Relaxed structures from a DFT study of Cr on Ga's site at the threading edge (a-type) dislocation in GaN (P63mc)

They can include metastable forms and reference structures, such as a clean host or a free molecule. Learned potentials proposed many of the starting structures, and made any amorphous part.

The defect in the perfect supercell (CrGa335N336, charge +1, net moment 2 μB), relaxed in r2SCAN:
672
Lattice="17.5099 -19.2996 0 20.6935 19.2996 0 0 0 10.3674" pbc="T T T"
Ga 15.894 -14.698 0.01
Ga 19.125 -14.698 0.01
Ga 17.51 -11.944 0.001
Ga 1.585 -0.943 0.01
Ga 4.778 -0.92 0.001
Ga 33.425 -0.92 0.001
Ga 36.618 -0.943 0.011
Ga 3.201 1.855 0.01
Ga 35.002 1.856 0.011
Ga 33.417 4.601 -0.001
N 17.51 -17.461 1.871
N 11.143 -11.948 1.949
N 20.693 -11.949 1.95
N 23.877 -11.948 1.949
N 9.551 -9.19 1.948
N 12.735 -9.191 1.948
N 15.918 -9.191 1.949
N 19.101 -9.191 1.949
N 22.285 -9.191 1.948
N 25.469 -9.19 1.947
N 7.959 -6.433 1.948
N 11.143 -6.434 1.948
N 14.326 -6.434 1.948
N 17.51 -6.434 1.948
N 20.693 -6.434 1.947
N 23.877 -6.434 1.947
N 27.061 -6.433 1.947
N 30.245 -6.433 1.948
N 6.366 -3.675 1.949
N 9.55 -3.676 1.948
N 12.734 -3.676 1.947
N 15.918 -3.676 1.947
N 19.102 -3.677 1.947
N 22.285 -3.676 1.947
N 25.469 -3.676 1.947
N 28.653 -3.676 1.948
N 31.837 -3.675 1.949
N 7.958 -0.919 1.949
N 11.142 -0.919 1.947
N 14.326 -0.919 1.947
N 17.51 -0.919 1.946
N 20.694 -0.919 1.946
N 23.878 -0.919 1.946
N 27.061 -0.919 1.947
N 30.246 -0.919 1.949
N 6.365 1.838 1.95
N 9.549 1.838 1.948
N 12.734 1.838 1.947
N 15.918 1.838 1.946
N 19.102 1.838 1.946
N 22.286 1.838 1.946
N 25.47 1.838 1.947
N 28.654 1.838 1.948
N 31.838 1.838 1.95
N 7.958 4.595 1.949
N 11.142 4.595 1.947
N 14.326 4.595 1.946
N 17.51 4.595 1.946
N 20.694 4.595 1.946
N 23.877 4.595 1.947
N 27.061 4.595 1.947
N 30.245 4.595 1.949
N 9.55 7.352 1.948
N 12.734 7.353 1.947
N 15.918 7.353 1.946
N 19.102 7.353 1.947
N 22.285 7.353 1.947
N 25.469 7.353 1.947
N 28.653 7.352 1.948
N 11.143 10.11 1.947
N 14.326 10.11 1.947
N 17.51 10.11 1.947
N 20.694 10.11 1.947
N 23.877 10.11 1.948
N 27.06 10.11 1.948
N 15.919 12.868 1.948
N 19.102 12.867 1.949
N 22.285 12.867 1.949
N 25.468 12.868 1.948
N 17.511 15.626 1.95
N 23.876 15.625 1.95
N 15.916 -14.704 1.954
N 19.104 -14.704 1.953
N 22.284 -14.705 1.951
N 14.327 -11.949 1.95
N 17.51 -11.949 1.952
N 1.59 -0.921 1.953
N 4.774 -0.918 1.952
N 33.43 -0.918 1.952
N 36.613 -0.921 1.953
N 3.185 1.841 1.953
N 35.019 1.841 1.953
N 33.429 4.595 1.952
N 20.694 15.625 1.951
Ga 14.318 -15.618 2.598
Ga 17.51 -15.601 2.583
Ga 20.702 -15.618 2.598
Ga 12.731 -12.862 2.59
Ga 15.916 -12.856 2.594
Ga 19.104 -12.856 2.594
Ga 22.289 -12.862 2.59
Ga 11.141 -10.107 2.587
Ga 14.325 -10.105 2.588
Ga 17.51 -10.104 2.589
Ga 20.695 -10.105 2.588
Ga 23.879 -10.107 2.587
Ga 27.062 -10.108 2.586
Ga 9.551 -7.352 2.586
Ga 12.734 -7.351 2.587
Ga 22.286 -7.35 2.586
Ga 25.469 -7.351 2.586
Ga 28.652 -7.352 2.586
Ga 15.918 -7.349 2.587
Ga 19.102 -7.349 2.587
Ga 4.778 -4.598 2.588
Ga 7.961 -4.596 2.587
Ga 11.144 -4.595 2.586
Ga 14.327 -4.594 2.586
Ga 17.51 -4.593 2.586
Ga 20.694 -4.594 2.585
Ga 23.877 -4.595 2.585
Ga 27.059 -4.595 2.586
Ga 30.242 -4.596 2.587
Ga 3.191 -1.845 2.594
Ga 6.372 -1.84 2.589
Ga 9.553 -1.839 2.587
Ga 12.736 -1.838 2.586
Ga 15.919 -1.837 2.585
Ga 19.102 -1.837 2.585
Ga 22.285 -1.838 2.585
Ga 25.468 -1.838 2.586
Ga 28.65 -1.839 2.587
Ga 31.831 -1.841 2.589
Ga 35.012 -1.844 2.594
Ga 1.61 0.909 2.583
Ga 4.785 0.916 2.594
Ga 7.963 0.918 2.588
Ga 11.145 0.919 2.586
Ga 14.327 0.919 2.585
Ga 17.51 0.919 2.585
Ga 20.693 0.919 2.585
Ga 23.876 0.919 2.585
Ga 27.059 0.919 2.586
Ga 30.24 0.918 2.588
Ga 33.418 0.916 2.594
Ga 36.594 0.909 2.582
Ga 6.373 3.677 2.59
Ga 9.554 3.677 2.587
Ga 12.736 3.676 2.585
Ga 15.919 3.676 2.585
Ga 19.102 3.676 2.585
Ga 22.285 3.676 2.585
Ga 25.467 3.676 2.586
Ga 28.649 3.676 2.587
Ga 31.831 3.677 2.59
Ga 7.962 6.435 2.587
Ga 11.144 6.434 2.586
Ga 14.327 6.433 2.585
Ga 17.51 6.432 2.585
Ga 20.693 6.432 2.585
Ga 23.876 6.433 2.585
Ga 27.059 6.433 2.586
Ga 30.242 6.435 2.587
Ga 12.735 9.19 2.586
Ga 15.918 9.189 2.586
Ga 19.101 9.189 2.586
Ga 22.285 9.189 2.586
Ga 25.469 9.189 2.586
Ga 28.652 9.191 2.586
Ga 14.325 11.946 2.586
Ga 17.509 11.945 2.587
Ga 20.693 11.944 2.587
Ga 23.878 11.945 2.587
Ga 27.061 11.947 2.587
Ga 15.915 14.702 2.588
Ga 19.1 14.699 2.59
Ga 22.287 14.699 2.59
Ga 20.694 17.452 2.598
N 14.327 -15.624 4.548
N 17.51 -15.629 4.53
N 20.693 -15.624 4.548
N 12.735 -12.867 4.543
N 15.919 -12.869 4.545
N 19.101 -12.869 4.545
N 22.284 -12.867 4.542
N 11.143 -10.109 4.54
N 14.327 -10.111 4.541
N 17.51 -10.111 4.542
N 20.693 -10.111 4.541
N 23.876 -10.11 4.54
N 27.06 -10.109 4.539
N 9.551 -7.352 4.54
N 12.735 -7.353 4.54
N 15.918 -7.353 4.54
N 19.101 -7.353 4.54
N 22.285 -7.353 4.539
N 25.469 -7.352 4.539
N 28.653 -7.352 4.539
N 4.774 -4.594 4.541
N 7.958 -4.595 4.54
N 11.142 -4.595 4.539
N 14.326 -4.596 4.539
N 17.51 -4.596 4.539
N 20.693 -4.596 4.539
N 23.877 -4.595 4.539
N 27.061 -4.595 4.539
N 30.245 -4.594 4.54
N 3.182 -1.836 4.545
N 6.366 -1.837 4.542
N 9.55 -1.838 4.54
N 12.734 -1.838 4.539
N 15.918 -1.838 4.538
N 19.102 -1.838 4.538
N 22.285 -1.838 4.538
N 25.469 -1.838 4.539
N 28.653 -1.838 4.54
N 31.837 -1.837 4.542
N 35.022 -1.836 4.545
N 1.587 0.922 4.53
N 4.773 0.92 4.545
N 7.957 0.919 4.541
N 11.141 0.919 4.539
N 14.326 0.919 4.538
N 17.51 0.919 4.538
N 20.694 0.919 4.538
N 23.878 0.919 4.538
N 27.062 0.919 4.539
N 30.246 0.919 4.541
N 33.431 0.92 4.545
N 36.616 0.922 4.53
N 6.366 3.676 4.542
N 9.55 3.676 4.54
N 12.734 3.676 4.539
N 15.918 3.676 4.538
N 19.102 3.676 4.538
N 22.285 3.676 4.538
N 25.469 3.676 4.539
N 28.653 3.676 4.54
N 31.837 3.676 4.542
N 7.958 6.433 4.54
N 11.142 6.433 4.539
N 14.326 6.433 4.538
N 17.51 6.434 4.538
N 20.694 6.434 4.538
N 23.877 6.433 4.539
N 27.061 6.433 4.539
N 30.245 6.433 4.541
N 12.734 9.191 4.539
N 15.918 9.191 4.539
N 19.102 9.191 4.539
N 22.285 9.191 4.539
N 25.469 9.191 4.539
N 28.653 9.191 4.54
N 14.327 11.948 4.539
N 17.51 11.948 4.54
N 20.694 11.948 4.54
N 23.877 11.948 4.54
N 27.06 11.948 4.54
N 15.919 14.706 4.541
N 19.102 14.706 4.542
N 22.285 14.706 4.542
N 20.694 17.462 4.548
Ga 17.51 -17.461 5.17
Ga 15.915 -14.702 5.179
Ga 19.104 -14.702 5.179
Ga 22.292 -14.7 5.182
Ga 11.139 -11.945 5.179
Ga 14.323 -11.944 5.181
Ga 17.51 -11.942 5.182
Ga 20.697 -11.944 5.181
Ga 23.881 -11.945 5.179
Ga 9.55 -9.189 5.178
Ga 12.733 -9.188 5.179
Ga 15.918 -9.187 5.179
Ga 19.102 -9.187 5.179
Ga 22.287 -9.188 5.179
Ga 25.47 -9.189 5.178
Ga 7.959 -6.434 5.178
Ga 11.143 -6.433 5.178
Ga 14.326 -6.431 5.178
Ga 17.51 -6.431 5.178
Ga 20.694 -6.431 5.178
Ga 23.877 -6.432 5.178
Ga 27.061 -6.433 5.178
Ga 30.244 -6.434 5.178
Ga 6.369 -3.678 5.18
Ga 9.552 -3.676 5.178
Ga 12.735 -3.675 5.178
Ga 15.918 -3.675 5.177
Ga 19.102 -3.675 5.177
Ga 22.285 -3.675 5.177
Ga 25.468 -3.676 5.177
Ga 28.651 -3.677 5.178
Ga 31.834 -3.678 5.179
Ga 1.593 -0.922 5.179
Ga 4.78 -0.921 5.182
Ga 7.962 -0.92 5.179
Ga 11.144 -0.919 5.178
Ga 14.327 -0.918 5.177
Ga 17.51 -0.918 5.177
Ga 20.693 -0.919 5.177
Ga 23.876 -0.919 5.177
Ga 27.059 -0.919 5.178
Ga 30.241 -0.92 5.179
Ga 33.423 -0.921 5.182
Ga 36.61 -0.922 5.179
Ga 3.187 1.839 5.179
Ga 6.372 1.839 5.181
Ga 9.553 1.839 5.179
Ga 12.736 1.838 5.177
Ga 15.919 1.838 5.177
Ga 19.102 1.838 5.176
Ga 22.285 1.838 5.177
Ga 25.467 1.838 5.177
Ga 28.65 1.838 5.179
Ga 31.831 1.839 5.181
Ga 35.016 1.839 5.179
Ga 7.963 4.597 5.179
Ga 11.145 4.596 5.178
Ga 14.327 4.595 5.177
Ga 17.51 4.595 5.177
Ga 20.693 4.595 5.177
Ga 23.876 4.595 5.177
Ga 27.058 4.595 5.178
Ga 30.24 4.597 5.179
Ga 33.421 4.599 5.182
Ga 9.553 7.353 5.178
Ga 12.736 7.352 5.177
Ga 15.918 7.351 5.177
Ga 19.102 7.351 5.177
Ga 22.285 7.351 5.177
Ga 25.468 7.352 5.178
Ga 28.65 7.353 5.178
Ga 11.143 10.11 5.178
Ga 14.326 10.109 5.178
Ga 17.509 10.107 5.178
Ga 20.693 10.107 5.178
Ga 23.877 10.107 5.178
Ga 27.06 10.109 5.178
Ga 15.917 12.864 5.179
Ga 19.101 12.862 5.179
Ga 22.286 12.862 5.179
Ga 25.469 12.864 5.179
Ga 17.508 15.619 5.181
Ga 20.693 15.616 5.182
Ga 23.878 15.619 5.181
N 17.51 -17.461 7.127
N 15.922 -14.709 7.139
N 19.097 -14.709 7.139
N 22.284 -14.705 7.135
N 14.328 -11.95 7.135
N 20.692 -11.95 7.135
N 11.143 -11.948 7.133
N 17.51 -11.949 7.135
N 23.876 -11.948 7.133
N 9.551 -9.19 7.132
N 12.735 -9.192 7.132
N 15.918 -9.192 7.133
N 19.101 -9.192 7.133
N 22.284 -9.192 7.132
N 25.469 -9.191 7.131
N 7.959 -6.433 7.132
N 11.143 -6.434 7.132
N 14.326 -6.434 7.131
N 17.51 -6.434 7.131
N 20.693 -6.434 7.131
N 23.877 -6.434 7.131
N 27.061 -6.433 7.131
N 30.245 -6.433 7.131
N 6.366 -3.675 7.133
N 9.55 -3.676 7.132
N 12.734 -3.676 7.131
N 15.918 -3.676 7.131
N 19.102 -3.677 7.13
N 22.285 -3.676 7.13
N 25.469 -3.676 7.131
N 28.653 -3.676 7.132
N 31.837 -3.675 7.133
N 1.59 -0.913 7.139
N 4.774 -0.918 7.135
N 7.958 -0.919 7.133
N 11.142 -0.919 7.131
N 14.326 -0.919 7.13
N 17.51 -0.919 7.13
N 20.694 -0.919 7.13
N 23.878 -0.919 7.13
N 27.061 -0.919 7.131
N 30.246 -0.918 7.133
N 33.429 -0.918 7.136
N 36.613 -0.913 7.139
N 3.178 1.837 7.139
N 6.364 1.838 7.135
N 9.549 1.838 7.132
N 12.733 1.838 7.131
N 15.918 1.838 7.13
N 19.102 1.838 7.13
N 22.286 1.838 7.13
N 25.47 1.838 7.131
N 28.654 1.838 7.132
N 31.84 1.838 7.135
N 35.026 1.837 7.14
N 7.958 4.595 7.133
N 11.142 4.595 7.131
N 14.326 4.595 7.13
N 17.51 4.595 7.13
N 20.694 4.595 7.13
N 23.877 4.595 7.13
N 27.061 4.595 7.131
N 30.245 4.595 7.133
N 33.429 4.595 7.135
N 9.55 7.352 7.131
N 12.734 7.353 7.131
N 15.918 7.353 7.13
N 19.102 7.353 7.13
N 22.285 7.353 7.13
N 25.469 7.353 7.131
N 28.653 7.353 7.132
N 11.143 10.11 7.131
N 14.327 10.11 7.131
N 17.51 10.11 7.131
N 20.694 10.11 7.131
N 23.877 10.11 7.131
N 27.06 10.11 7.132
N 15.919 12.868 7.132
N 19.102 12.868 7.133
N 22.285 12.868 7.133
N 25.468 12.868 7.132
N 17.512 15.627 7.135
N 20.694 15.625 7.135
N 23.875 15.627 7.135
Ga 14.32 -15.62 7.771
Ga 17.51 -15.624 7.753
Ga 20.7 -15.62 7.77
Ga 12.731 -12.863 7.772
Ga 15.918 -12.861 7.771
Ga 19.102 -12.861 7.77
Ga 22.288 -12.863 7.772
Ga 11.142 -10.107 7.771
Ga 14.326 -10.106 7.771
Ga 17.51 -10.104 7.772
Ga 20.694 -10.106 7.771
Ga 23.878 -10.107 7.77
Ga 27.062 -10.108 7.77
Ga 9.551 -7.352 7.77
Ga 12.735 -7.351 7.77
Ga 22.285 -7.351 7.77
Ga 25.469 -7.351 7.769
Ga 28.652 -7.352 7.769
Ga 15.918 -7.35 7.77
Ga 19.102 -7.349 7.77
Ga 4.777 -4.597 7.771
Ga 7.961 -4.596 7.771
Ga 11.144 -4.595 7.77
Ga 14.327 -4.594 7.769
Ga 17.51 -4.593 7.769
Ga 20.694 -4.594 7.769
Ga 23.877 -4.595 7.769
Ga 27.06 -4.595 7.769
Ga 30.242 -4.596 7.77
Ga 3.188 -1.84 7.771
Ga 6.371 -1.84 7.772
Ga 9.553 -1.839 7.77
Ga 12.736 -1.838 7.769
Ga 15.919 -1.837 7.769
Ga 19.102 -1.837 7.769
Ga 22.285 -1.838 7.769
Ga 25.468 -1.838 7.769
Ga 28.65 -1.839 7.77
Ga 31.832 -1.84 7.772
Ga 35.015 -1.84 7.77
Ga 1.591 0.92 7.753
Ga 4.78 0.917 7.77
Ga 7.962 0.918 7.771
Ga 11.144 0.919 7.77
Ga 14.327 0.919 7.769
Ga 17.51 0.919 7.768
Ga 20.693 0.919 7.768
Ga 23.876 0.919 7.769
Ga 27.059 0.919 7.77
Ga 30.241 0.918 7.771
Ga 33.424 0.917 7.771
Ga 36.613 0.92 7.753
Ga 6.372 3.677 7.772
Ga 9.553 3.676 7.77
Ga 12.736 3.676 7.769
Ga 15.918 3.676 7.769
Ga 19.102 3.676 7.768
Ga 22.285 3.676 7.769
Ga 25.467 3.676 7.769
Ga 28.65 3.676 7.77
Ga 31.832 3.677 7.772
Ga 7.961 6.435 7.771
Ga 11.144 6.434 7.769
Ga 14.327 6.433 7.769
Ga 17.51 6.433 7.769
Ga 20.693 6.432 7.769
Ga 23.876 6.433 7.769
Ga 27.059 6.433 7.77
Ga 30.242 6.434 7.771
Ga 12.735 9.19 7.769
Ga 15.918 9.189 7.769
Ga 19.101 9.189 7.769
Ga 22.285 9.189 7.77
Ga 25.469 9.19 7.77
Ga 28.652 9.191 7.77
Ga 14.325 11.947 7.77
Ga 17.509 11.945 7.77
Ga 20.693 11.945 7.771
Ga 23.878 11.945 7.771
Ga 27.061 11.947 7.77
Ga 15.916 14.703 7.771
Ga 19.1 14.7 7.772
Ga 22.286 14.7 7.772
Ga 20.693 17.455 7.77
N 17.51 -15.682 9.749
N 14.326 -15.623 9.726
N 20.694 -15.623 9.726
N 12.736 -12.867 9.726
N 15.924 -12.879 9.726
N 19.095 -12.879 9.726
N 22.284 -12.867 9.726
N 11.143 -10.11 9.724
N 14.329 -10.114 9.725
N 17.51 -10.114 9.726
N 20.691 -10.114 9.725
N 23.876 -10.11 9.724
N 27.06 -10.109 9.723
N 9.551 -7.352 9.723
N 12.735 -7.354 9.723
N 15.918 -7.354 9.724
N 19.101 -7.354 9.723
N 22.284 -7.354 9.723
N 25.469 -7.352 9.723
N 28.653 -7.352 9.723
N 4.773 -4.59 9.725
N 7.958 -4.594 9.724
N 11.142 -4.596 9.723
N 14.326 -4.596 9.723
N 17.51 -4.596 9.723
N 20.693 -4.596 9.722
N 23.877 -4.596 9.722
N 27.061 -4.595 9.723
N 30.246 -4.594 9.724
N 3.176 -1.826 9.726
N 6.363 -1.836 9.726
N 9.549 -1.838 9.724
N 12.733 -1.838 9.723
N 15.918 -1.838 9.722
N 19.102 -1.838 9.722
N 22.285 -1.838 9.722
N 25.47 -1.838 9.722
N 28.654 -1.837 9.723
N 31.841 -1.835 9.726
N 35.028 -1.825 9.726
N 1.54 0.949 9.749
N 4.761 0.92 9.726
N 7.953 0.919 9.725
N 11.14 0.919 9.723
N 14.325 0.919 9.722
N 17.509 0.919 9.722
N 20.694 0.919 9.722
N 23.878 0.919 9.722
N 27.063 0.919 9.723
N 30.25 0.919 9.725
N 33.443 0.92 9.726
N 36.664 0.949 9.749
N 6.366 3.675 9.726
N 9.55 3.676 9.723
N 12.734 3.676 9.722
N 15.918 3.676 9.722
N 19.102 3.676 9.722
N 22.286 3.676 9.722
N 25.47 3.676 9.723
N 28.654 3.676 9.724
N 31.838 3.675 9.726
N 7.958 6.433 9.724
N 11.142 6.433 9.723
N 14.326 6.434 9.722
N 17.51 6.434 9.722
N 20.694 6.434 9.722
N 23.877 6.434 9.722
N 27.061 6.433 9.723
N 30.245 6.433 9.724
N 12.735 9.191 9.723
N 15.918 9.191 9.723
N 19.102 9.191 9.723
N 22.285 9.191 9.723
N 25.469 9.191 9.723
N 28.653 9.191 9.723
N 14.327 11.95 9.723
N 17.51 11.949 9.723
N 20.694 11.949 9.724
N 23.877 11.949 9.724
N 27.06 11.949 9.724
N 15.921 14.71 9.725
N 19.102 14.707 9.726
N 22.285 14.707 9.726
N 20.693 17.461 9.726
Cr 17.51 -17.461 10.346
Ga 22.296 -14.698 10.366
Ga 11.139 -11.944 10.363
Ga 14.324 -11.946 10.365
Ga 20.696 -11.945 10.365
Ga 23.88 -11.944 10.363
Ga 9.55 -9.189 10.362
Ga 12.734 -9.189 10.363
Ga 15.918 -9.188 10.364
Ga 19.102 -9.188 10.363
Ga 22.286 -9.189 10.362
Ga 25.47 -9.189 10.362
Ga 7.959 -6.433 10.362
Ga 11.143 -6.433 10.362
Ga 14.326 -6.432 10.362
Ga 17.51 -6.431 10.362
Ga 20.694 -6.432 10.362
Ga 23.877 -6.433 10.361
Ga 27.061 -6.433 10.361
Ga 30.244 -6.434 10.362
Ga 6.369 -3.677 10.364
Ga 9.552 -3.676 10.362
Ga 12.735 -3.676 10.361
Ga 15.918 -3.675 10.361
Ga 19.102 -3.675 10.361
Ga 22.285 -3.675 10.361
Ga 25.468 -3.676 10.361
Ga 28.651 -3.677 10.362
Ga 31.834 -3.677 10.364
Ga 7.961 -0.92 10.364
Ga 11.144 -0.919 10.362
Ga 14.327 -0.919 10.361
Ga 17.51 -0.918 10.36
Ga 20.693 -0.919 10.36
Ga 23.876 -0.919 10.361
Ga 27.059 -0.919 10.362
Ga 30.242 -0.92 10.363
Ga 6.37 1.839 10.365
Ga 9.552 1.838 10.362
Ga 12.735 1.838 10.361
Ga 15.918 1.838 10.36
Ga 19.102 1.838 10.36
Ga 22.285 1.838 10.36
Ga 25.468 1.838 10.361
Ga 28.651 1.838 10.362
Ga 31.833 1.839 10.365
Ga 7.963 4.597 10.363
Ga 11.145 4.596 10.361
Ga 14.327 4.595 10.361
Ga 17.51 4.595 10.36
Ga 20.693 4.595 10.36
Ga 23.876 4.595 10.361
Ga 27.059 4.595 10.362
Ga 30.24 4.596 10.363
Ga 9.553 7.353 10.362
Ga 12.736 7.353 10.361
Ga 15.918 7.352 10.361
Ga 19.102 7.351 10.361
Ga 22.285 7.351 10.361
Ga 25.468 7.352 10.361
Ga 28.65 7.353 10.362
Ga 11.143 10.11 10.361
Ga 14.326 10.109 10.361
Ga 17.509 10.107 10.361
Ga 20.693 10.107 10.362
Ga 23.877 10.108 10.362
Ga 27.06 10.11 10.362
Ga 15.918 12.866 10.362
Ga 19.101 12.862 10.363
Ga 22.286 12.862 10.363
Ga 25.469 12.866 10.363
Ga 17.51 15.621 10.365
Ga 20.693 15.611 10.366
Ga 23.877 15.621 10.365
